Relaxed surfaces of Ti2AlRe (Fm-3m)

Miller indices refer to the conventional cell with roughly a = 6.2 Å. A slab's termination, or an adsorbate's site, needn't be the most stable one. Unless it was free, the lattice is the bulk crystal's, which may come from another functional.

A (110) slab (4 Al, 4 Re and 8 Ti atoms), relaxed in r2SCAN:
16
Lattice="4.4309 0 0 0 6.2663 0 0 0 21.3464" pbc="T T F"
Ti 2.215 1.69 7.299
Ti 2.215 4.577 7.299
Al 0 0 7.36
Re 0 3.133 7.567
Re 2.215 0 9.51
Ti 0 1.567 9.575
Al 2.215 3.133 9.559
Ti 0 4.699 9.575
Al 0 0 11.787
Ti 2.215 1.566 11.771
Re 0 3.133 11.837
Ti 2.215 4.701 11.771
Re 2.215 0 13.78
Ti 0 1.444 14.048
Al 2.215 3.133 13.986
Ti 0 4.823 14.048

A (110) slab with Cl added as an adsorbate (8 Al, 1 Cl, 8 Re and 16 Ti atoms), relaxed in r2SCAN with the first 16 atoms held:
33
Lattice="4.4309 6.2663 0 -4.4309 6.2663 0 0 0 21.3464" pbc="T T F"
Ti -2.215 4.577 6.049
Ti 2.215 4.577 6.049
Ti -2.215 7.956 6.049
Ti 2.215 7.956 6.049
Al 0 0 6.11
Al 0 6.266 6.11
Re 0 3.133 6.317
Re 0 9.399 6.317
Ti 0 1.567 8.325
Al -2.215 3.133 8.309
Al 2.215 3.133 8.309
Ti 0 4.699 8.325
Re -2.215 6.266 8.26
Re 2.215 6.266 8.26
Ti 0 7.834 8.325
Ti 0 10.965 8.325
Ti -2.22 4.71 10.515
Ti 2.196 4.705 10.502
Al -0.028 6.266 10.545
Ti -2.22 7.822 10.515
Ti 2.196 7.827 10.502
Re -0.002 3.119 10.588
Al 4.408 6.266 10.572
Re -0.002 9.414 10.588
Re 2.202 6.266 12.482
Re -2.085 6.266 12.556
Al 2.195 3.116 12.7
Al 2.195 9.416 12.7
Ti -0.087 1.487 12.849
Ti -0.008 4.801 12.789
Ti -0.008 7.732 12.789
Ti -0.087 11.045 12.849
Cl -3.561 6.266 14.577

A (110) slab with Cl added as an adsorbate (8 Al, 1 Cl, 8 Re and 16 Ti atoms), relaxed in r2SCAN with the first 16 atoms held:
33
Lattice="4.4309 6.2663 0 -4.4309 6.2663 0 0 0 21.3464" pbc="T T F"
Ti -2.215 4.577 6.049
Ti 2.215 4.577 6.049
Ti -2.215 7.956 6.049
Ti 2.215 7.956 6.049
Al 0 0 6.11
Al 0 6.266 6.11
Re 0 3.133 6.317
Re 0 9.399 6.317
Ti 0 1.567 8.325
Al -2.215 3.133 8.309
Al 2.215 3.133 8.309
Ti 0 4.699 8.325
Re -2.215 6.266 8.26
Re 2.215 6.266 8.26
Ti 0 7.834 8.325
Ti 0 10.965 8.325
Ti -2.208 4.71 10.505
Ti 2.212 4.712 10.505
Ti -2.219 7.821 10.505
Ti 2.223 7.822 10.505
Al 0.003 0.011 10.577
Re 0.001 3.133 10.61
Al 0.003 6.255 10.577
Re 0.001 9.399 10.552
Re -2.215 6.268 12.516
Re 2.216 6.264 12.516
Al -2.133 9.399 12.635
Al 2.136 9.399 12.636
Ti 0.004 7.731 12.814
Ti 0.004 11.068 12.814
Ti 0.002 1.438 12.902
Ti 0.002 4.829 12.902
Cl -0.014 3.133 14.702

A (110) slab with OH added as an adsorbate (8 Al, 1 H, 1 O, 8 Re and 16 Ti atoms), relaxed in r2SCAN with the first 16 atoms held:
34
Lattice="4.4309 6.2663 0 -4.4309 6.2663 0 0 0 21.3464" pbc="T T F"
Ti -2.215 4.577 6.049
Ti 2.215 4.577 6.049
Ti -2.215 7.956 6.049
Ti 2.215 7.956 6.049
Al 0 0 6.11
Al 0 6.266 6.11
Re 0 3.133 6.317
Re 0 9.399 6.317
Ti 0 1.567 8.325
Al -2.215 3.133 8.309
Al 2.215 3.133 8.309
Ti 0 4.699 8.325
Re -2.215 6.266 8.26
Re 2.215 6.266 8.26
Ti 0 7.834 8.325
Ti 0 10.965 8.325
Ti -2.22 4.703 10.523
Ti 2.237 4.7 10.505
Al -4.405 6.266 10.545
Ti -2.22 7.829 10.524
Ti 2.237 7.832 10.505
Re 0.001 3.152 10.586
Al 0.024 6.266 10.556
Re 0.001 9.38 10.586
Re -2.373 6.266 12.543
Re 2.247 6.267 12.488
Al -2.206 3.136 12.721
Al -2.206 9.397 12.721
Ti 0.007 1.47 12.781
Ti 0.064 4.814 12.844
Ti 0.065 7.717 12.843
Ti 0.008 11.062 12.782
O -0.822 6.266 14.038
H -1.069 6.267 14.968

A (110) slab with OH added as an adsorbate (8 Al, 1 H, 1 O, 8 Re and 16 Ti atoms), relaxed in r2SCAN with the first 16 atoms held:
34
Lattice="4.4309 6.2663 0 -4.4309 6.2663 0 0 0 21.3464" pbc="T T F"
Ti -2.215 4.577 6.049
Ti 2.215 4.577 6.049
Ti -2.215 7.956 6.049
Ti 2.215 7.956 6.049
Al 0 0 6.11
Al 0 6.266 6.11
Re 0 3.133 6.317
Re 0 9.399 6.317
Ti 0 1.567 8.325
Al -2.215 3.133 8.309
Al 2.215 3.133 8.309
Ti 0 4.699 8.325
Re -2.215 6.266 8.26
Re 2.215 6.266 8.26
Ti 0 7.834 8.325
Ti 0 10.965 8.325
Ti -2.219 4.724 10.5
Ti 2.212 7.809 10.5
Re -0.009 3.133 10.584
Ti 2.206 4.68 10.551
Al -0.007 6.26 10.555
Al 4.424 6.273 10.555
Ti -2.225 7.853 10.551
Re 0.007 9.399 10.559
Re -2.216 6.253 12.526
Re 2.215 6.279 12.526
Al 2.119 9.4 12.645
Ti 0.006 1.486 12.834
Ti 0.006 4.78 12.834
Ti -0.035 7.718 12.804
Al -2.15 9.399 12.796
Ti -0.035 11.081 12.804
O 0.696 3.132 13.999
H 0.897 3.132 14.942
